Relaxed structures from a DFT study of an ordered monolayer of the amine C8H19N (R-NH2 → RNH2*, R = octyl) on bare TiN(100)

They can include metastable forms, forms that only their symmetry keeps from distorting, and reference structures, such as a clean host or a free molecule. Many lattices were held, and may come from another functional. Learned potentials proposed many of the starting structures, and made any amorphous part.

A slab (16 C, 38 H, 22 N and 20 Ti atoms), relaxed in rev-vdW-DF2 with the first 20 atoms held:
96
Lattice="0 10.77 0 -4.1423 -0.8285 0 0 0 36" pbc="T T F"
Ti -2.071 -0.414 1
N 0 0 1
N -2.485 1.657 1
Ti -0.414 2.071 1
Ti -2.9 3.728 1
N -0.828 4.142 1
N -3.314 5.799 1
Ti -1.243 6.213 1
Ti -3.728 7.87 1
N -1.657 8.285 1
N -2.071 -0.414 3.112
Ti 0 0 3.112
Ti -2.485 1.657 3.112
N -0.414 2.071 3.112
N -2.9 3.728 3.112
Ti -0.828 4.142 3.112
Ti -3.314 5.799 3.112
N -1.243 6.214 3.112
N -3.728 7.87 3.112
Ti -1.657 8.285 3.112
Ti -2.073 -0.412 5.238
N -0.002 0.006 5.232
N -2.487 1.658 5.24
Ti -2.902 3.729 5.24
N -0.828 4.14 5.24
N -3.317 5.803 5.24
Ti -1.243 6.196 5.23
Ti -3.732 7.891 5.23
N -1.657 8.283 5.238
Ti -0.418 2.074 5.251
Ti -2.492 1.659 7.226
Ti -3.32 5.809 7.231
Ti -1.658 8.283 7.229
Ti -0.826 4.155 7.315
Ti -4.135 9.922 7.304
N -2.071 -0.415 7.393
N -0.417 2.074 7.403
N -2.904 3.732 7.4
N -1.247 6.228 7.394
N -3.728 7.86 7.396
N -0.067 0.1 9.604
H -0.609 0.971 9.6
N -1.008 4.303 9.636
H -1.945 3.895 9.7
H -1.104 5.32 9.744
H -1.323 9.197 9.786
H -3.266 -0.497 9.93
H -3.504 2.23 10.042
H -3.153 7.649 10.357
C -0.685 9.825 10.438
C -0.069 3.707 10.603
H -3.612 3.687 11.06
C -3.791 8.124 11.129
H -1.389 2.121 11.215
H -1.345 10.275 11.208
H -0.85 7.172 11.389
C -0.74 2.878 11.696
H -3.135 8.767 11.747
H -3.161 0.784 11.987
C -0.285 7.887 12.02
H -2.689 5.784 12.247
H -1.416 3.523 12.289
C -3.882 1.346 12.613
H -1.034 8.367 12.681
C -3.423 6.306 12.892
H -0.987 0.469 13.055
H -3.285 2.101 13.157
H -0.474 5.366 13.265
H -2.841 7.04 13.481
C -0.381 1.209 13.608
C -4.079 5.31 13.848
H -2.773 9.904 13.825
H -2.335 4.085 14.243
H -1.094 1.758 14.253
H -0.715 6.664 14.433
C -3.509 -0.359 14.481
C -3.106 4.635 14.815
H -0.579 9.481 14.816
H -2.932 0.372 15.076
H -0.19 3.734 15.224
H -2.561 5.412 15.382
C -4.135 9.376 15.415
H -2.384 8.127 15.578
C -3.79 3.681 15.794
H -0.719 -0.066 16.084
H -2.061 2.427 16.263
C -3.108 8.618 16.256
H -0.422 5.066 16.354
H -0.151 7.648 16.627
C -2.837 3.013 16.784
H -2.522 9.342 16.849
C -3.716 7.572 17.19
H -2.322 3.76 17.409
H -3.378 2.327 17.456
H -2.935 7.04 17.757
H -0.257 8.865 17.919

A slab (16 C, 38 H, 22 N and 20 Ti atoms), relaxed in rev-vdW-DF2 with the first 20 atoms held:
96
Lattice="5.7992 3.3138 0 -3.3138 5.7992 0 0 0 36" pbc="T T F"
N 0 0 1
Ti -0.414 2.071 1
N 1.657 2.485 1
Ti 3.728 2.9 1
N -0.828 4.142 1
Ti 1.243 4.556 1
N 3.314 4.971 1
Ti -1.243 6.213 1
N 0.828 6.628 1
Ti 2.9 7.042 1
Ti 0 0 3.112
N -0.414 2.071 3.112
Ti 1.657 2.485 3.112
N 3.728 2.9 3.112
Ti -0.828 4.142 3.112
N 1.243 4.557 3.112
Ti 3.314 4.971 3.112
N -1.243 6.213 3.112
Ti 0.828 6.628 3.112
N 2.9 7.042 3.112
N -0.001 0.007 5.243
Ti -0.419 2.093 5.227
N 1.655 2.484 5.243
Ti 3.727 2.879 5.224
N -0.833 4.14 5.238
Ti 1.222 4.578 5.239
N 3.311 4.966 5.25
Ti -1.226 6.191 5.242
N 0.829 6.63 5.237
Ti 2.898 7.041 5.24
Ti -0.002 0.009 7.228
Ti 1.653 2.482 7.227
Ti 3.307 4.957 7.235
Ti -0.819 4.134 7.319
Ti 0.824 6.644 7.318
N -0.415 2.057 7.39
N 3.724 2.911 7.382
N 1.25 4.549 7.404
N -1.256 6.221 7.417
N 2.898 7.042 7.392
N -0.908 3.915 9.632
N 0.798 6.754 9.625
H -1.675 3.232 9.704
H 2.299 8.2 9.768
H 1.17 3.909 9.921
H 1.278 5.884 9.887
H -0.199 6.657 9.854
H -1.271 4.803 9.998
H 4.003 2.955 10.236
H 0.363 2.38 10.271
C 1.389 7.905 10.327
C 0.271 3.474 10.402
H -2.441 5.772 11.814
H 2.399 6.728 11.823
C 1.756 7.631 11.784
C 0.232 3.863 11.88
H 2.33 4.358 11.945
H -0.14 4.905 11.956
H -0.503 3.236 12.423
H 0.843 7.386 12.363
C 2.496 8.792 12.448
H 5.152 3.883 12.49
H 1.963 2.754 12.593
C 1.598 3.798 12.563
H -2.185 4.217 13.802
H -1.112 6.489 13.841
C -2.799 5.138 13.851
H 1.11 5.391 13.937
C 1.577 4.388 13.974
H 3.608 5.124 13.959
H 0.728 1.378 14.538
C -1.978 6.253 14.493
H 2.139 8.208 14.503
H 0.923 3.772 14.623
C 2.959 4.507 14.613
H 3.432 3.508 14.659
H -0.849 4.996 15.847
C -1.471 5.91 15.894
H 0.208 7.267 15.895
H -0.832 2.512 16.004
C 2.927 5.121 16.013
H 2.47 6.128 15.962
H -2.332 5.66 16.544
C -0.666 7.039 16.536
H 2.032 2.159 16.55
H 4.76 4.215 16.703
H 2.263 4.518 16.663
C 4.308 5.224 16.659
H -1.954 3.535 18.038
H 0.434 5.809 17.963
C -0.193 6.716 17.952
C 4.277 5.835 18.058
H 0.402 7.539 18.38
H -0.513 2.596 18.492
H -1.049 6.536 18.623
H 3.662 5.226 18.742

A slab (16 C, 38 H, 22 N and 20 Ti atoms), relaxed in rev-vdW-DF2 with the first 20 atoms held:
96
Lattice="0 10.77 0 -4.1423 -0.8285 0 0 0 36" pbc="T T F"
Ti -2.071 -0.414 1
N 0 0 1
N -2.485 1.657 1
Ti -0.414 2.071 1
Ti -2.9 3.728 1
N -0.828 4.142 1
N -3.314 5.799 1
Ti -1.243 6.213 1
Ti -3.728 7.87 1
N -1.657 8.285 1
N -2.071 -0.414 3.112
Ti 0 0 3.112
Ti -2.485 1.657 3.112
N -0.414 2.071 3.112
N -2.9 3.728 3.112
Ti -0.828 4.142 3.112
Ti -3.314 5.799 3.112
N -1.243 6.214 3.112
N -3.728 7.87 3.112
Ti -1.657 8.285 3.112
N -4.142 -0.826 5.237
N -2.485 1.655 5.236
Ti -0.416 2.091 5.228
Ti -2.901 3.73 5.243
N -0.83 4.147 5.245
N -3.316 5.799 5.243
Ti -3.726 7.868 5.238
N -1.656 8.28 5.235
Ti -2.066 10.336 5.229
Ti -1.244 6.213 5.25
Ti -4.139 -0.825 7.224
Ti -2.473 1.65 7.223
Ti -3.313 5.801 7.232
Ti -0.849 4.149 7.317
Ti -1.667 8.288 7.309
N -2.07 -0.403 7.39
N -0.408 2.057 7.385
N -2.903 3.725 7.402
N -1.244 6.214 7.408
N -3.727 7.876 7.397
H -0.1 2.932 9.403
N -1.492 8.374 9.618
H -0.58 8.842 9.593
N -0.489 3.855 9.652
H -3.837 3.663 9.778
H -3.115 9.692 9.849
H -1.332 7.407 9.916
H -2.658 5.386 10.483
C -2.45 9.078 10.491
H -2.064 2.97 10.701
C -1.294 3.746 10.873
H -1.22 -0.002 10.98
H -3.079 8.324 10.995
C -1.945 5.064 11.271
H -1.161 5.847 11.313
C -1.798 9.994 11.522
H -0.682 3.386 11.73
H -3.539 0.464 11.85
H -1.068 9.417 12.122
H -4.051 6.591 12.399
C -2.807 -0.106 12.455
H -3.397 4.175 12.616
C -2.628 4.973 12.635
H -1.621 1.63 12.966
H -3.39 9.884 12.981
C -3.262 6.28 13.111
H -2.5 7.085 13.091
H -1.88 4.645 13.383
C -2.161 0.82 13.488
H -3.912 2.016 13.932
H -1.392 0.256 14.047
H -1.181 8.585 14.351
C -3.153 1.424 14.481
C -3.85 6.177 14.518
H -0.461 6.194 14.543
H -3.748 8.296 14.947
H -3.714 0.608 14.976
C -0.344 8.301 15.02
H -1.96 3.134 15.057
H -3.051 5.867 15.22
C -2.501 2.303 15.547
H -0.122 4.281 16.022
H -1.731 1.716 16.081
H -2.359 9.79 16.305
H -1.587 7.381 16.531
C -0.858 8.21 16.458
C -3.494 2.872 16.56
C -1.504 9.509 16.943
H -0.782 10.342 16.914
H -4.031 2.036 17.045
H -0.021 7.938 17.127
H -2.327 4.611 17.186
C -2.854 3.751 17.633
H -1.871 9.421 17.977
H -2.116 3.186 18.226
H -3.61 4.147 18.329

A slab (8 C, 19 H, 13 N and 12 Ti atoms), relaxed in rev-vdW-DF2 with the first 12 atoms held:
52
Lattice="-3.3138 5.7992 0 -4.1423 -0.8285 0 0 0 36" pbc="T T F"
Ti -2.071 -0.414 1
N 0 0 1
Ti -4.557 1.243 1
N -2.485 1.657 1
N -4.971 3.314 1
Ti -2.9 3.728 1
N -2.071 -0.414 3.112
Ti 0 0 3.112
N -4.557 1.243 3.112
Ti -2.485 1.657 3.112
Ti -4.971 3.314 3.112
N -2.9 3.728 3.112
N -4.145 -0.823 5.247
Ti -4.561 1.271 5.239
N -2.484 1.651 5.246
N -4.972 3.315 5.238
Ti -2.9 3.728 5.237
Ti -5.381 5.361 5.239
Ti -0.007 0.007 7.236
Ti -2.487 1.658 7.237
Ti -4.961 3.305 7.32
N -2.075 -0.401 7.409
N -4.556 1.232 7.407
N -2.898 3.731 7.398
N -5.062 3.452 9.631
H -5.641 4.302 9.64
H -2.201 2.63 9.774
H -4.142 3.72 9.996
H -3.98 1.047 10.166
C -5.657 2.366 10.434
H -1.629 0.442 11.049
C -4.603 1.427 11
H -2.122 3.599 11.269
H -3.936 1.997 11.675
C -1.079 1.085 11.764
H -6.735 4.858 11.84
C -4.201 -0.579 12.536
H -1.838 1.467 12.474
H -4.478 4.191 12.55
H -3.675 0.071 13.26
C -3.991 4.866 13.281
H -2.163 3.721 13.478
H -4.803 5.232 13.936
H -4.122 2.229 14.064
C -2.994 4.066 14.12
C -3.623 2.863 14.821
H -6.676 3.906 14.874
H -1.828 1.624 14.969
H -4.427 3.214 15.493
C -2.632 2.013 15.616
H -3.133 1.149 16.084
H -2.155 2.598 16.419

A slab (8 C, 19 H, 13 N and 12 Ti atoms), relaxed in rev-vdW-DF2 with the first 12 atoms held:
52
Lattice="-3.3138 5.7992 0 -4.1423 -0.8285 0 0 0 36" pbc="T T F"
Ti -2.071 -0.414 1
N 0 0 1
Ti -4.557 1.243 1
N -2.485 1.657 1
N -4.971 3.314 1
Ti -2.9 3.728 1
N -2.071 -0.414 3.112
Ti 0 0 3.112
N -4.557 1.243 3.112
Ti -2.485 1.657 3.112
Ti -4.971 3.314 3.112
N -2.9 3.728 3.112
N -4.145 -0.824 5.246
Ti -4.56 1.267 5.239
N -2.484 1.651 5.246
N -4.971 3.312 5.238
Ti -2.901 3.727 5.238
Ti -5.381 5.356 5.24
Ti -2.48 1.65 7.234
Ti -3.314 5.798 7.237
Ti -4.982 3.322 7.32
N -2.072 -0.404 7.408
N -4.553 1.229 7.409
N -2.902 3.725 7.398
H -4.301 2.322 9.637
N -4.884 3.169 9.631
H -3.611 4.823 9.785
H -5.806 2.895 9.989
H -2.656 -0.222 10.167
C -4.298 4.254 10.44
C -5.355 5.19 11.004
H -0.861 1.195 11.075
H -3.693 3.849 11.277
H -6.029 4.617 11.669
C -1.424 0.554 11.781
H -3.214 1.768 11.833
H -0.679 0.163 12.5
C -2.448 1.396 12.54
H -5.477 2.421 12.572
H -2.993 0.749 13.254
C -1.831 2.573 13.296
H -3.661 3.714 13.49
H -5.167 1.371 13.955
C -2.83 3.373 14.134
H -5.86 4.39 14.067
C -6.346 3.753 14.83
H -3.289 2.706 14.89
H -0.697 0.001 14.997
H -5.533 3.408 15.493
C -3.193 5.424 15.634
H -3.524 -0.333 16.091
H -3.652 4.837 16.447

A slab (8 C, 19 H, 13 N and 12 Ti atoms), relaxed in rev-vdW-DF2 with the first 12 atoms held:
52
Lattice="-3.3138 5.7992 0 -4.1423 -0.8285 0 0 0 36" pbc="T T F"
Ti -2.071 -0.414 1
N 0 0 1
Ti -4.557 1.243 1
N -2.485 1.657 1
N -4.971 3.314 1
Ti -2.9 3.728 1
N -2.071 -0.414 3.112
Ti 0 0 3.112
N -4.557 1.243 3.112
Ti -2.485 1.657 3.112
Ti -4.971 3.314 3.112
N -2.9 3.728 3.112
N -0.003 0.004 5.247
Ti -4.563 1.267 5.236
N -2.485 1.65 5.243
N -4.971 3.312 5.239
Ti -2.901 3.727 5.238
Ti -5.381 5.357 5.24
Ti -0.006 -0.001 7.237
Ti -2.492 1.647 7.231
Ti -4.958 3.327 7.32
N -2.076 -0.405 7.409
N -4.558 1.227 7.402
N -2.9 3.727 7.401
H -5.176 2.034 9.563
N -5.191 3.062 9.629
H -6.176 3.341 9.687
H -3.762 5.454 10.112
H -2.056 -0.338 10.822
H -3.432 3.068 10.758
C -4.446 3.507 10.812
C -4.359 5.024 10.942
H -4.902 3.106 11.74
H -3.838 0.752 11.809
C -3.775 5.412 12.3
H -1.361 1.577 12.409
H -6.911 4.132 12.413
C -4.506 0.286 12.558
H -4.394 4.955 13.096
H -3.175 2.56 13.603
C -4.005 0.593 13.971
H -3.017 0.111 14.118
H -4.865 2.573 14.124
C -3.888 2.08 14.301
H -0.54 0.941 14.703
H -2.564 4.312 15.377
C -3.442 2.347 15.739
H -2.481 1.83 15.921
H -4.253 4.365 15.926
C -3.294 3.836 16.053
H -4.17 1.889 16.436
H -2.953 4.003 17.086

A slab (16 C, 38 H, 30 N and 28 Ti atoms), relaxed in rev-vdW-DF2 with the first 28 atoms held:
112
Lattice="-5.7992 7.4561 0 -5.7992 -3.3138 0 0 0 36" pbc="T T F"
Ti -6.214 -1.243 1
N -4.142 -0.829 1
Ti -2.071 -0.414 1
N 0 0 1
N -6.628 0.828 1
Ti -4.557 1.243 1
N -2.485 1.657 1
N -9.113 2.485 1
Ti -7.042 2.9 1
N -4.971 3.314 1
Ti -2.9 3.728 1
Ti -9.527 4.556 1
N -7.456 4.971 1
Ti -5.385 5.385 1
N -6.214 -1.243 3.112
Ti -4.142 -0.829 3.112
N -2.071 -0.414 3.112
Ti 0 0 3.112
Ti -6.628 0.828 3.112
N -4.557 1.243 3.112
Ti -2.485 1.657 3.112
Ti -9.113 2.485 3.112
N -7.042 2.9 3.112
Ti -4.971 3.314 3.112
N -2.9 3.728 3.112
N -9.527 4.557 3.112
Ti -7.456 4.971 3.112
N -5.385 5.385 3.112
N -5.795 -3.311 5.245
Ti -6.215 -1.229 5.228
N -4.142 -0.827 5.242
Ti -2.069 -0.425 5.229
Ti -8.674 0.421 5.23
N -6.626 0.833 5.234
Ti -4.575 1.242 5.232
N -2.489 1.655 5.245
N -9.121 2.484 5.243
Ti -7.042 2.899 5.24
N -4.964 3.316 5.244
Ti -9.506 4.56 5.231
N -7.457 4.968 5.241
Ti -5.41 5.379 5.232
Ti -5.797 -3.31 7.231
Ti -4.14 -0.823 7.229
Ti -2.479 1.662 7.237
Ti -9.118 2.486 7.232
Ti -4.962 3.321 7.229
Ti -6.635 0.813 7.316
Ti -7.465 4.958 7.324
N -6.207 -1.251 7.401
N -2.073 -0.403 7.408
N -4.541 1.248 7.394
N -7.041 2.899 7.4
N -2.908 3.728 7.405
N -9.538 4.554 7.395
N -5.378 5.388 7.416
N -6.441 0.981 9.603
H -5.533 1.464 9.568
H -7.244 6.156 9.625
N -7.45 5.149 9.653
H -2.067 1.805 9.798
H -8.962 2.872 9.833
H -7.145 1.672 9.88
H -6.616 4.679 10.022
H -9.51 5.295 9.96
H -5.598 -0.822 10.237
C -8.631 4.9 10.502
C -6.389 -0.126 10.571
C -1.911 2.44 10.693
H -2.75 3.159 10.713
C -8.851 3.423 10.791
H -10.981 3.55 11.111
H -4.653 4.428 11.165
H -3.424 0.138 11.327
H -7.958 3.011 11.305
H -8.556 5.438 11.467
H -6.097 0.246 11.572
C -10.086 3.191 11.659
H -1.091 0.853 11.915
C -1.93 1.576 11.952
C -4.494 5.047 12.072
C -3.236 0.82 12.177
H -4.077 1.539 12.181
H -9.369 1.347 12.543
H -6.041 2.786 12.559
H -10.016 3.815 12.571
H -6.586 5.273 12.566
H -1.733 2.217 12.833
H -4.726 -1.426 12.96
C -5.668 4.867 13.034
H -2.371 -0.667 13.491
C -3.225 0.04 13.493
C -5.918 3.421 13.46
C -4.512 -0.725 13.789
H -5.361 -0.018 13.812
H -8.036 3.642 13.807
H -7.51 1.154 13.948
H -5.494 5.485 13.937
H -5.024 3.03 13.986
H -3.024 0.744 14.325
C -7.15 3.268 14.354
H -6.022 -2.944 14.602
C -7.399 1.832 14.812
C -4.468 -1.499 15.107
H -9.429 5.236 15.076
H -7.04 3.925 15.237
C -5.773 -2.235 15.408
H -6.559 1.456 15.42
H -8.315 1.752 15.418
H -6.616 -1.529 15.494
H -4.234 -0.8 15.931
H -5.714 -2.803 16.35

A slab (16 C, 38 H, 30 N and 28 Ti atoms), relaxed in rev-vdW-DF2 with the first 28 atoms held:
112
Lattice="-5.7992 7.4561 0 -5.7992 -3.3138 0 0 0 36" pbc="T T F"
Ti -6.214 -1.243 1
N -4.142 -0.829 1
Ti -2.071 -0.414 1
N 0 0 1
N -6.628 0.828 1
Ti -4.557 1.243 1
N -2.485 1.657 1
N -9.113 2.485 1
Ti -7.042 2.9 1
N -4.971 3.314 1
Ti -2.9 3.728 1
Ti -9.527 4.556 1
N -7.456 4.971 1
Ti -5.385 5.385 1
N -6.214 -1.243 3.112
Ti -4.142 -0.829 3.112
N -2.071 -0.414 3.112
Ti 0 0 3.112
Ti -6.628 0.828 3.112
N -4.557 1.243 3.112
Ti -2.485 1.657 3.112
Ti -9.113 2.485 3.112
N -7.042 2.9 3.112
Ti -4.971 3.314 3.112
N -2.9 3.728 3.112
N -9.527 4.557 3.112
Ti -7.456 4.971 3.112
N -5.385 5.385 3.112
Ti -6.237 -1.244 5.232
N -4.149 -0.83 5.244
Ti -2.077 -0.401 5.226
N -0.001 -0.001 5.239
N -6.622 0.831 5.245
Ti -4.534 1.25 5.231
N -2.486 1.661 5.236
N -9.116 2.483 5.238
Ti -7.069 2.893 5.233
N -4.978 3.311 5.247
Ti -2.9 3.729 5.241
Ti -9.525 4.544 5.225
N -7.452 4.975 5.248
Ti -5.365 5.386 5.231
Ti -4.145 -0.828 7.229
Ti -0.003 0 7.225
Ti -6.626 0.831 7.234
Ti -4.979 3.313 7.232
Ti -7.462 4.975 7.237
Ti -2.476 1.652 7.32
Ti -9.101 2.487 7.325
N -6.203 -1.24 7.392
N -2.07 -0.425 7.404
N -4.568 1.24 7.413
N -7.035 2.904 7.408
N -2.901 3.727 7.402
N -9.535 4.567 7.396
N -5.401 5.383 7.394
N -2.525 1.577 9.627
N -9.365 2.507 9.628
H -4.592 5.878 9.601
H -7.444 0.155 9.842
H -3.539 1.667 9.766
H -2.274 0.61 9.871
H -8.757 4.493 9.88
H -5.629 -1.568 9.965
H -9.135 1.577 9.997
H -6.76 2.96 10.035
C -7.57 -0.766 10.446
C -8.777 3.562 10.478
C -6.2 -1.281 10.869
C -7.375 3.184 10.929
H -5.275 0.665 11.02
H -6.584 5.187 11.145
H -3.408 -0.937 11.42
H -2.342 2.829 11.354
H -9.407 3.763 11.366
H -6.323 -2.195 11.484
H -7.427 2.252 11.527
H -4.673 3.621 11.541
C -5.44 -0.22 11.667
C -6.721 4.279 11.768
C -4.104 -0.687 12.245
C -5.381 3.853 12.364
H -6.082 0.134 12.499
H -3.341 1.303 12.592
H -7.403 4.573 12.589
H -4.633 5.849 12.736
H -4.255 -1.627 12.811
H -5.515 2.907 12.922
H -1.434 -0.348 12.967
H -8.545 0.845 13.083
C -3.472 0.363 13.16
C -4.767 4.901 13.292
C -2.132 -0.046 13.771
H -7.157 -1.354 13.949
C -9.231 1.155 13.896
H -4.182 0.603 13.976
H -8.374 3.127 14.096
H -5.482 5.127 14.106
H -2.271 -0.944 14.405
H -5.231 -2.937 14.451
H -6.525 1.435 14.536
H -3.587 3.567 14.519
C -1.494 1.074 14.596
C -8.545 2.237 14.731
C -5.954 -2.625 15.222
C -7.218 1.767 15.328
H -2.199 1.387 15.39
H -9.224 2.565 15.539
H -5.51 -1.783 15.777
H -0.27 -0.153 15.925
H -6.717 2.567 15.895
H -7.37 0.916 16.011

A slab (16 C, 38 H, 30 N and 28 Ti atoms), relaxed in rev-vdW-DF2 with the first 28 atoms held:
112
Lattice="-5.7992 7.4561 0 -5.7992 -3.3138 0 0 0 36" pbc="T T F"
Ti -6.214 -1.243 1
N -4.142 -0.829 1
Ti -2.071 -0.414 1
N 0 0 1
N -6.628 0.828 1
Ti -4.557 1.243 1
N -2.485 1.657 1
N -9.113 2.485 1
Ti -7.042 2.9 1
N -4.971 3.314 1
Ti -2.9 3.728 1
Ti -9.527 4.556 1
N -7.456 4.971 1
Ti -5.385 5.385 1
N -6.214 -1.243 3.112
Ti -4.142 -0.829 3.112
N -2.071 -0.414 3.112
Ti 0 0 3.112
Ti -6.628 0.828 3.112
N -4.557 1.243 3.112
Ti -2.485 1.657 3.112
Ti -9.113 2.485 3.112
N -7.042 2.9 3.112
Ti -4.971 3.314 3.112
N -2.9 3.728 3.112
N -9.527 4.557 3.112
Ti -7.456 4.971 3.112
N -5.385 5.385 3.112
Ti -6.239 -1.244 5.234
N -4.15 -0.832 5.24
Ti -2.076 -0.402 5.223
N -0.001 -0.001 5.24
N -6.623 0.83 5.249
Ti -4.535 1.249 5.231
N -2.487 1.661 5.239
N -9.113 2.482 5.238
Ti -7.064 2.893 5.234
N -4.976 3.312 5.249
Ti -2.901 3.73 5.244
Ti -9.525 4.544 5.221
N -7.45 4.974 5.242
Ti -5.362 5.384 5.235
Ti -4.149 -0.839 7.22
Ti -6.63 0.826 7.24
Ti -4.974 3.311 7.237
Ti -7.457 4.976 7.23
Ti -5.802 7.451 7.226
Ti -2.477 1.656 7.324
Ti -9.099 2.507 7.323
N -6.205 -1.247 7.411
N -2.071 -0.429 7.394
N -8.698 0.415 7.418
N -4.571 1.237 7.4
N -7.03 2.902 7.406
N -9.528 4.57 7.376
N -5.395 5.386 7.409
H -3.589 0.891 9.541
N -2.67 1.345 9.625
N -9.241 2.558 9.644
H -4.317 5.335 9.678
H -7.404 4.415 9.787
H -10 4.493 9.815
H -6.604 -0.19 9.914
H -1.997 0.619 9.894
H -8.5 1.966 10.032
H -3.391 3.206 10.164
C -9.38 3.808 10.42
C -2.73 2.441 10.604
C -8.027 4.455 10.705
C -7.143 -0.298 10.877
H -8.185 5.526 10.932
H -4.322 -0.551 11.227
H -7.251 0.716 11.304
H -5.284 4.409 11.256
H -9.906 3.625 11.38
H -6.168 -2.156 11.473
H -3.189 2.116 11.561
H -7.068 2.739 11.635
C -6.311 -1.127 11.857
C -7.26 3.806 11.86
C -4.948 -0.496 12.14
C -5.924 4.483 12.156
H -5.09 0.584 12.345
H -6.088 5.565 12.329
H -2.221 -0.478 12.746
H -9.009 1.175 12.693
H -6.872 -1.226 12.807
H -7.892 3.817 12.769
H -4.036 -2.203 13.117
H -5.032 2.796 13.169
C -4.208 -1.128 13.319
C -5.179 3.88 13.347
C -2.878 -0.448 13.637
C -3.822 4.53 13.614
H -3.061 0.626 13.839
H -9.763 2.292 13.836
H -6.848 1.116 14.095
H -4.858 -1.088 14.215
H -5.807 3.953 14.255
H -5.95 7.074 14.266
H -2.933 2.795 14.542
H -7.763 5.319 14.625
C -2.145 -1.065 14.829
C -3.051 3.873 14.76
C -7.478 1.187 14.997
C -0.822 -0.367 15.141
H -7.569 2.257 15.25
H -0.987 0.69 15.41
H -2.805 -1.032 15.715
H -3.656 3.931 15.684
H -6.939 0.693 15.822
H -6.093 6.609 15.979
